Relaxed structures: Cu2GeS2Te

A uniaxial stress strained Cu2GeS2Te along [010]. Positive strain is tensile. Indices refer to the conventional cell of the ordered crystal (Imm2). The atoms and the rest of the lattice relaxed, so that the only stress is the imposed one.

Cu2GeS2Te (Imm2), relaxed in r2SCAN-L (VASP):
{"group": "Imm2", "cell": {"a": 3.954, "b": 11.497, "c": 5.561}, "sites": [["Cu", "4d", 0, 0.3152, 0.9989], ["Ge", "2a", 0, 0, 0.0881], ["S", "4d", 0, 0.171, 0.287], ["Te", "2b", 0, 0.5, 0.2749]]}

Cu2GeS2Te (Imm2), relaxed in PBEsol+D3(BJ) (SIESTA):
{"group": "Imm2", "cell": {"a": 3.913, "b": 11.322, "c": 5.459}, "sites": [["Cu", "4d", 0, 0.3123, 0.9947], ["Ge", "2a", 0, 0, 0.0903], ["S", "4d", 0, 0.1742, 0.292], ["Te", "2b", 0, 0.5, 0.271]]}

Cu2GeS2Te (Imm2), -2% uniaxial strain along [010], relaxed in r2SCAN (our DFT code):
{"group": "Imm2", "cell": {"a": 3.938, "b": 11.237, "c": 5.604}, "sites": [["Cu", "4d", 0, 0.3158, 0.9976], ["Ge", "2a", 0, 0, 0.0868], ["S", "4d", 0, 0.1717, 0.2876], ["Te", "2b", 0, 0.5, 0.2777]]}

Cu2GeS2Te (Imm2), -2% uniaxial strain along [010], relaxed in PBEsol (our DFT code):
{"group": "Imm2", "cell": {"a": 3.909, "b": 11.155, "c": 5.552}, "sites": [["Cu", "4d", 0, 0.3153, 0.9963], ["Ge", "2a", 0, 0, 0.0879], ["S", "4d", 0, 0.1744, 0.2903], ["Te", "2b", 0, 0.5, 0.2737]]}

Cu2GeS2Te (Imm2), -2% uniaxial strain along [010], relaxed in r2SCAN-L (VASP):
{"group": "Imm2", "cell": {"a": 3.958, "b": 11.269, "c": 5.628}, "sites": [["Cu", "4d", 0, 0.316, 0.9962], ["Ge", "2a", 0, 0, 0.0875], ["S", "4d", 0, 0.1721, 0.2881], ["Te", "2b", 0, 0.5, 0.2785]]}

Cu2GeS2Te (Imm2), -2% uniaxial strain along [010], relaxed in HSE06 (our DFT code):
{"group": "Imm2", "cell": {"a": 3.957, "b": 11.264, "c": 5.668}, "sites": [["Cu", "4d", 0, 0.3161, 0.0028], ["Ge", "2a", 0, 0, 0.914], ["S", "4d", 0, 0.1691, 0.7153], ["Te", "2b", 0, 0.5, 0.7152]]}

Cu2GeS2Te (Imm2), -1% uniaxial strain along [010], relaxed in r2SCAN (our DFT code):
{"group": "Imm2", "cell": {"a": 3.938, "b": 11.351, "c": 5.575}, "sites": [["Cu", "4d", 0, 0.3156, 0.9989], ["Ge", "2a", 0, 0, 0.087], ["S", "4d", 0, 0.1711, 0.2869], ["Te", "2b", 0, 0.5, 0.276]]}

Cu2GeS2Te (Imm2), -1% uniaxial strain along [010], relaxed in PBEsol (our DFT code):
{"group": "Imm2", "cell": {"a": 3.908, "b": 11.268, "c": 5.522}, "sites": [["Cu", "4d", 0, 0.3152, 0.0023], ["Ge", "2a", 0, 0, 0.9118], ["S", "4d", 0, 0.1738, 0.7104], ["Te", "2b", 0, 0.5, 0.728]]}

Cu2GeS2Te (Imm2), -1% uniaxial strain along [010], relaxed in r2SCAN-L (VASP):
{"group": "Imm2", "cell": {"a": 3.956, "b": 11.384, "c": 5.594}, "sites": [["Cu", "4d", 0, 0.3156, 0.0025], ["Ge", "2a", 0, 0, 0.9122], ["S", "4d", 0, 0.1715, 0.7124], ["Te", "2b", 0, 0.5, 0.7233]]}

Cu2GeS2Te (Imm2), -1% uniaxial strain along [010], relaxed in HSE06 (our DFT code):
{"group": "Imm2", "cell": {"a": 3.956, "b": 11.379, "c": 5.638}, "sites": [["Cu", "4d", 0, 0.3158, 0.9987], ["Ge", "2a", 0, 0, 0.086], ["S", "4d", 0, 0.1683, 0.2841], ["Te", "2b", 0, 0.5, 0.2831]]}

Cu2GeS2Te (Imm2), +1% uniaxial strain along [010], relaxed in r2SCAN (our DFT code):
{"group": "Imm2", "cell": {"a": 3.937, "b": 11.581, "c": 5.516}, "sites": [["Cu", "4d", 0, 0.315, 0.9987], ["Ge", "2a", 0, 0, 0.9124], ["S", "4d", 0, 0.1701, 0.7143], ["Te", "2b", 0, 0.5, 0.727]]}

Cu2GeS2Te (Imm2), +1% uniaxial strain along [010], relaxed in PBEsol (our DFT code):
{"group": "Imm2", "cell": {"a": 3.908, "b": 11.496, "c": 5.461}, "sites": [["Cu", "4d", 0, 0.3149, 0.0002], ["Ge", "2a", 0, 0, 0.0889], ["S", "4d", 0, 0.1727, 0.2883], ["Te", "2b", 0, 0.5, 0.2687]]}

Cu2GeS2Te (Imm2), +1% uniaxial strain along [010], relaxed in r2SCAN-L (VASP):
{"group": "Imm2", "cell": {"a": 3.956, "b": 11.614, "c": 5.534}, "sites": [["Cu", "4d", 0, 0.3145, 0.9996], ["Ge", "2a", 0, 0, 0.9122], ["S", "4d", 0, 0.1703, 0.7135], ["Te", "2b", 0, 0.5, 0.7269]]}

Cu2GeS2Te (Imm2), +1% uniaxial strain along [010], relaxed in HSE06 (our DFT code):
{"group": "Imm2", "cell": {"a": 3.957, "b": 11.609, "c": 5.579}, "sites": [["Cu", "4d", 0, 0.3151, 0.9988], ["Ge", "2a", 0, 0, 0.9137], ["S", "4d", 0, 0.1668, 0.717], ["Te", "2b", 0, 0.5, 0.7201]]}

Cu2GeS2Te (Imm2), +2% uniaxial strain along [010], relaxed in r2SCAN (our DFT code):
{"group": "Imm2", "cell": {"a": 3.938, "b": 11.695, "c": 5.487}, "sites": [["Cu", "4d", 0, 0.3147, 0.0024], ["Ge", "2a", 0, 0, 0.088], ["S", "4d", 0, 0.1696, 0.2852], ["Te", "2b", 0, 0.5, 0.2716]]}

Cu2GeS2Te (Imm2), +2% uniaxial strain along [010], relaxed in PBEsol (our DFT code):
{"group": "Imm2", "cell": {"a": 3.908, "b": 11.61, "c": 5.431}, "sites": [["Cu", "4d", 0, 0.3147, 0.0014], ["Ge", "2a", 0, 0, 0.0893], ["S", "4d", 0, 0.1722, 0.2878], ["Te", "2b", 0, 0.5, 0.2671]]}

Cu2GeS2Te (Imm2), +2% uniaxial strain along [010], relaxed in r2SCAN-L (VASP):
{"group": "Imm2", "cell": {"a": 3.956, "b": 11.729, "c": 5.507}, "sites": [["Cu", "4d", 0, 0.3144, 0.0016], ["Ge", "2a", 0, 0, 0.0882], ["S", "4d", 0, 0.1699, 0.2858], ["Te", "2b", 0, 0.5, 0.2717]]}

Cu2GeS2Te (Imm2), +2% uniaxial strain along [010], relaxed in HSE06 (our DFT code):
{"group": "Imm2", "cell": {"a": 3.957, "b": 11.724, "c": 5.55}, "sites": [["Cu", "4d", 0, 0.3148, 0.0024], ["Ge", "2a", 0, 0, 0.0865], ["S", "4d", 0, 0.1661, 0.2825], ["Te", "2b", 0, 0.5, 0.2784]]}

Cu2GeS2Te (Imm2), +2% uniaxial strain along [010], relaxed in PBEsol+D3(BJ) (SIESTA):
{"group": "Imm2", "cell": {"a": 3.913, "b": 11.548, "c": 5.398}, "sites": [["Cu", "4d", 0, 0.3119, 0.9975], ["Ge", "2a", 0, 0, 0.0907], ["S", "4d", 0, 0.1729, 0.2908], ["Te", "2b", 0, 0.5, 0.2674]]}

Cu2GeS2Te (Imm2), +2% uniaxial strain along [010], other dimensions held, relaxed in r2SCAN (our DFT code):
{"group": "Imm2", "cell": {"a": 3.937, "b": 11.695, "c": 5.545}, "sites": [["Cu", "4d", 0, 0.3149, 0.9974], ["Ge", "2a", 0, 0, 0.9122], ["S", "4d", 0, 0.1695, 0.7155], ["Te", "2b", 0, 0.5, 0.7272]]}

Cu2GeS2Te (Imm2), +2% uniaxial strain along [010], other dimensions held, relaxed in PBEsol (our DFT code):
{"group": "Imm2", "cell": {"a": 3.908, "b": 11.61, "c": 5.491}, "sites": [["Cu", "4d", 0, 0.3149, 0.0016], ["Ge", "2a", 0, 0, 0.089], ["S", "4d", 0, 0.1722, 0.2871], ["Te", "2b", 0, 0.5, 0.2683]]}

Cu2GeS2Te (Imm2), +2% uniaxial strain along [010], other dimensions held, relaxed in r2SCAN-L (VASP):
{"group": "Imm2", "cell": {"a": 3.954, "b": 11.729, "c": 5.561}, "sites": [["Cu", "4d", 0, 0.3147, 0.0021], ["Ge", "2a", 0, 0, 0.088], ["S", "4d", 0, 0.1698, 0.2849], ["Te", "2b", 0, 0.5, 0.2725]]}

Cu2GeS2Te (Imm2), +2% uniaxial strain along [010], other dimensions held, relaxed in HSE06 (our DFT code):
{"group": "Imm2", "cell": {"a": 3.956, "b": 11.724, "c": 5.609}, "sites": [["Cu", "4d", 0, 0.315, 0.0024], ["Ge", "2a", 0, 0, 0.0865], ["S", "4d", 0, 0.1661, 0.2817], ["Te", "2b", 0, 0.5, 0.2801]]}
